Relaxed structures: P-3m1 TiSe2(0001) on Fm-3m Au(111)

9 cells of TiSe2(0001) on 13 of Au(111), with [2-1-10] along [3-41]; the film is strained by −1.5% and −1.5% in the plane and +1.5% along its normal. The learned potential PET-MAD placed the film on the substrate, for up to three pairs of terminations. DFT then relaxed up to 6 Å on each side of the interface, with the rest of the substrate held and the rest of the film rigid, and the same atoms of each slab alone.

The interface (65 Au, 36 Se and 18 Ti atoms), relaxed in r2SCAN+rVV10:
119
Lattice="-2.9074 10.0714 0 -7.2684 -7.5535 0 0 0 34.56" pbc="T T F"
Au -7.267 -5.878 6.63
Au -5.813 -3.36 6.63
Au -7.267 -0.842 6.63
Au -4.359 -0.842 6.63
Au -1.452 -0.842 6.63
Au -8.721 1.676 6.63
Au -5.813 1.676 6.63
Au -2.906 1.676 6.63
Au -7.267 4.194 6.63
Au -4.359 4.194 6.63
Au -1.452 4.194 6.63
Au -5.813 6.711 6.63
Au -2.906 6.711 6.63
Au -5.814 -5.04 9.057
Au -7.268 -2.522 9.057
Au -4.361 -2.522 9.057
Au -8.722 -0.004 9.057
Au -5.814 -0.004 9.057
Au -2.907 -0.004 9.057
Au -7.268 2.514 9.057
Au -4.361 2.514 9.057
Au -1.454 2.514 9.057
Au -5.814 5.032 9.057
Au -2.907 5.032 9.057
Au -4.361 7.549 9.057
Au -2.907 10.067 9.057
Au -7.268 -4.196 11.428
Au -4.361 -4.196 11.428
Au -8.722 -1.679 11.428
Au -5.815 -1.679 11.428
Au -2.907 -1.679 11.428
Au -7.268 0.839 11.428
Au -4.361 0.839 11.428
Au -1.454 0.839 11.428
Au -8.722 3.357 11.428
Au -5.815 3.357 11.428
Au -2.907 3.357 11.428
Au -4.361 5.875 11.428
Au -2.907 8.393 11.428
Au -5.805 1.684 13.735
Au -7.254 -5.889 13.759
Au -5.781 -3.332 13.757
Au -7.259 -0.839 13.763
Au -4.304 -0.817 13.785
Au -1.422 -0.838 13.838
Au -8.721 1.645 13.79
Au -2.892 1.693 13.763
Au -7.262 4.205 13.761
Au -4.383 4.232 13.787
Au -1.47 4.214 13.761
Au -5.799 6.744 13.835
Au -2.915 6.713 13.839
Au -5.806 -5.009 16.094
Au -7.248 -2.534 16.095
Au -5.783 0.027 16.093
Au -7.235 2.504 16.102
Au -4.369 2.524 16.098
Au -1.403 2.543 16.098
Au -4.356 -2.426 16.19
Au -8.676 -0.073 16.195
Au -2.825 0.084 16.194
Au -10.075 2.514 16.195
Au -2.949 4.985 16.193
Au -5.879 5.062 16.193
Au -4.341 7.568 16.235
Se -7.278 -4.142 18.844
Se -4.832 -1.665 18.841
Se -8.256 -0.754 18.844
Se -2.451 0.867 18.842
Se -5.821 1.733 18.816
Se -9.258 2.57 18.845
Se -3.377 4.287 18.843
Se -6.76 5.079 18.842
Se -4.368 7.604 18.881
Ti -5.333 -3.581 20.412
Ti -2.915 -1.07 20.43
Ti -6.31 -0.217 20.384
Ti -0.486 1.456 20.413
Ti -3.88 2.283 20.387
Ti -7.259 3.141 20.385
Ti -1.46 4.812 20.416
Ti -4.84 5.65 20.433
Ti -2.427 8.182 20.433
Se -5.822 -5.543 21.917
Se -3.406 -3.022 21.943
Se -6.781 -2.166 21.914
Se -0.983 -0.486 21.942
Se -4.378 0.355 21.913
Se -7.748 1.184 21.914
Se -1.957 2.868 21.916
Se -5.345 3.687 21.917
Se -2.907 6.219 21.943
Se -7.274 -4.104 25.003
Se -4.851 -1.586 25.003
Se -8.243 -0.747 25.003
Se -2.428 0.932 25.003
Se -5.82 1.771 25.003
Se -9.212 2.61 25.003
Se -3.397 4.289 25.003
Se -6.789 5.128 25.003
Se -4.367 7.646 25.003
Ti -5.341 -3.557 26.542
Ti -2.918 -1.039 26.542
Ti -6.31 -0.2 26.542
Ti -0.495 1.479 26.542
Ti -3.887 2.318 26.542
Ti -7.279 3.157 26.542
Ti -1.464 4.836 26.542
Ti -4.856 5.675 26.542
Ti -2.434 8.193 26.542
Se -5.819 -5.506 28.081
Se -3.397 -2.988 28.081
Se -6.789 -2.148 28.081
Se -0.974 -0.47 28.081
Se -4.366 0.369 28.081
Se -7.758 1.209 28.081
Se -1.943 2.887 28.081
Se -5.335 3.727 28.081
Se -2.912 6.244 28.081

The strained slab of P-3m1 TiSe2(0001) alone (36 Se and 18 Ti atoms), relaxed in r2SCAN+rVV10:
54
Lattice="-2.9074 10.0714 0 -7.2684 -7.5535 0 0 0 22.4" pbc="T T F"
Se -7.274 -4.144 6.53
Se -4.854 -1.625 6.53
Se -8.246 -0.786 6.53
Se -2.428 0.892 6.53
Se -5.821 1.731 6.531
Se -9.212 2.57 6.53
Se -3.398 4.249 6.531
Se -6.79 5.088 6.53
Se -4.37 7.606 6.53
Ti -5.337 -3.575 8.075
Ti -2.907 -1.059 8.076
Ti -6.299 -0.22 8.077
Ti -0.489 1.459 8.077
Ti -3.881 2.299 8.077
Ti -7.272 3.138 8.077
Ti -1.461 4.818 8.076
Ti -4.853 5.657 8.076
Ti -2.422 8.173 8.076
Se -5.821 -5.536 9.615
Se -3.396 -3.018 9.615
Se -6.788 -2.179 9.615
Se -0.976 -0.5 9.615
Se -4.368 0.339 9.615
Se -7.761 1.179 9.615
Se -1.945 2.857 9.615
Se -5.336 3.696 9.615
Se -2.912 6.214 9.615
Se -7.269 -4.134 12.67
Se -4.846 -1.616 12.67
Se -8.238 -0.777 12.67
Se -2.423 0.901 12.67
Se -5.815 1.741 12.67
Se -9.207 2.58 12.67
Se -3.393 4.259 12.67
Se -6.785 5.098 12.67
Se -4.362 7.616 12.67
Ti -5.336 -3.587 14.209
Ti -2.913 -1.069 14.209
Ti -6.305 -0.23 14.209
Ti -0.491 1.449 14.209
Ti -3.882 2.288 14.209
Ti -7.274 3.127 14.209
Ti -1.46 4.806 14.209
Ti -4.852 5.645 14.209
Ti -2.429 8.163 14.209
Se -5.815 -5.536 15.748
Se -3.392 -3.018 15.748
Se -6.784 -2.179 15.748
Se -0.969 -0.5 15.748
Se -4.361 0.339 15.748
Se -7.753 1.179 15.748
Se -1.938 2.857 15.748
Se -5.33 3.696 15.748
Se -2.907 6.214 15.748
